Relaxed surfaces of NiTa2S6 (P-3m1)

Miller indices refer to the conventional cell with roughly a = 3.3 Å, c = 17.1 Å. A slab's termination, or an adsorbate's site, needn't be the most stable one. Unless it was free, the lattice is the bulk crystal's, which may come from another functional.

A (0001) slab (1 Ni, 6 S and 2 Ta atoms, net moment 1.2 μB), relaxed in r2SCAN+rVV10:
9
Lattice="3.3234 0 0 -1.6617 2.8782 0 0 0 29.3292" pbc="T T F"
S 0 1.919 7.453
Ta 0 0 9.016
S 0 1.919 10.566
S 1.662 0.959 13.494
Ni 0 0 14.665
S 0 1.919 15.835
S 1.662 0.959 18.763
Ta 0 0 20.313
S 1.662 0.959 21.876
